Relaxed structures: P6222 TaGe2(0001) on P-6m2 WC(11-20)

2 cells of TaGe2(0001) on 3 of WC(11-20), with [11-20] along [1-100]; the film is strained by +1.7% and −0.8% in the plane and +0.0% along its normal. The learned potential PET-MAD placed the film on the substrate, for up to three pairs of terminations. DFT then relaxed up to 6 Å on each side of the interface, with the rest of the substrate held and the rest of the film rigid, and the same atoms of each slab alone.

The interface (24 C, 24 Ge, 12 Ta and 24 W atoms), relaxed in r2SCAN+rVV10:
84
Lattice="0 5.0315 0 -8.4986 0 0 0 0 38.4" pbc="T T F"
C -7.081 0.961 7.542
C -4.248 0.961 7.542
C -1.415 0.961 7.542
W -5.666 2.423 7.509
W -2.833 2.423 7.509
W 0 2.423 7.509
W -5.665 0.006 8.806
W -2.832 0.006 8.806
W 0.001 0.006 8.806
C -7.083 3.365 8.838
C -4.25 3.365 8.838
C -1.417 3.365 8.838
C -7.084 0.836 10.307
C -4.251 0.836 10.307
C -1.418 0.836 10.307
W -5.666 2.526 10.307
W -2.833 2.526 10.307
W 0 2.526 10.307
W -8.498 0 11.752
W -5.665 0 11.752
W -2.832 0 11.752
C -7.084 3.351 11.756
C -4.252 3.351 11.756
C -1.419 3.351 11.756
C -7.083 0.84 13.195
C -4.245 0.84 13.2
C -1.421 0.839 13.2
W -5.666 2.514 13.207
W -2.833 2.513 13.212
W -0.002 2.514 13.209
W -5.661 5.028 14.633
W -0.007 5.028 14.635
C -1.419 3.347 14.671
C -7.084 3.352 14.656
C -4.247 3.35 14.667
W -2.833 5.028 14.657
C -4.228 0.833 16.116
C -1.44 0.834 16.116
C -7.085 0.858 16.077
W -5.662 2.515 16.11
W -0.006 2.508 16.116
W -2.831 2.492 16.152
C -7.092 3.507 17.451
W -8.496 5.022 17.467
W -5.674 5.014 17.46
C -4.204 3.333 17.565
C -1.443 3.337 17.57
W -2.834 4.973 17.586
Ge -5.587 2.415 18.885
Ge -0.009 2.328 19.012
Ta -2.77 2.556 19.322
Ge -4.351 0.218 19.674
Ge -1.349 5.008 19.712
Ta -7.095 4.551 19.758
Ge -3.501 3.54 21.726
Ge -7.678 1.061 21.822
Ge -2.101 1.125 21.825
Ta -0.618 3.517 21.764
Ge -6.288 3.36 21.873
Ta -4.866 1.004 22.036
Ge -2.077 3.551 24.036
Ge -6.365 0.997 24.127
Ge -3.425 0.959 24.149
Ta -0.634 0.978 24.095
Ge -7.705 3.479 24.07
Ta -4.863 3.508 24.105
Ge -8.412 2.246 26.356
Ge -5.61 2.244 26.355
Ta -2.76 2.246 26.354
Ta -7.01 4.762 26.354
Ge -4.162 4.761 26.356
Ge -1.361 4.76 26.355
Ge -7.673 1.009 28.579
Ta -4.884 0.989 28.573
Ge -2.095 0.968 28.581
Ge -6.344 3.483 28.581
Ge -3.423 3.525 28.579
Ta -0.635 3.505 28.573
Ta -0.631 0.996 30.671
Ta -4.881 3.511 30.671
Ge -6.294 0.955 30.919
Ge -3.48 1.043 30.918
Ge -2.044 3.471 30.919
Ge -7.729 3.559 30.918

The strained slab of P6222 TaGe2(0001) alone (24 Ge and 12 Ta atoms), relaxed in r2SCAN+rVV10:
36
Lattice="0 5.0315 0 -8.4986 0 0 0 0 25.6" pbc="T T F"
Ge -4.871 0.925 6.515
Ge -8.299 2.436 6.958
Ge -1.457 4.455 6.968
Ge -4.878 3.441 7.132
Ta -2.64 2.066 7.304
Ta -7.109 4.821 7.304
Ta -4.879 0.927 9.349
Ge -2.047 0.787 9.387
Ge -7.71 1.069 9.382
Ge -6.32 3.423 9.398
Ge -3.436 3.459 9.398
Ta -0.63 3.438 9.461
Ge -3.444 0.896 11.615
Ge -6.315 0.961 11.613
Ta -0.63 0.932 11.676
Ge -7.675 3.439 11.663
Ta -4.878 3.446 11.687
Ge -2.081 3.451 11.663
Ge -8.404 2.187 13.91
Ge -5.602 2.185 13.909
Ta -2.752 2.188 13.908
Ta -7.001 4.704 13.908
Ge -4.154 4.703 13.91
Ge -1.353 4.701 13.909
Ta -4.876 0.93 16.127
Ge -2.087 0.909 16.135
Ge -7.664 0.951 16.133
Ge -6.336 3.425 16.135
Ta -0.627 3.446 16.127
Ge -3.415 3.466 16.133
Ta -0.623 0.937 18.225
Ta -4.873 3.453 18.225
Ge -6.285 0.896 18.473
Ge -3.472 0.985 18.472
Ge -2.036 3.412 18.473
Ge -7.721 3.5 18.472
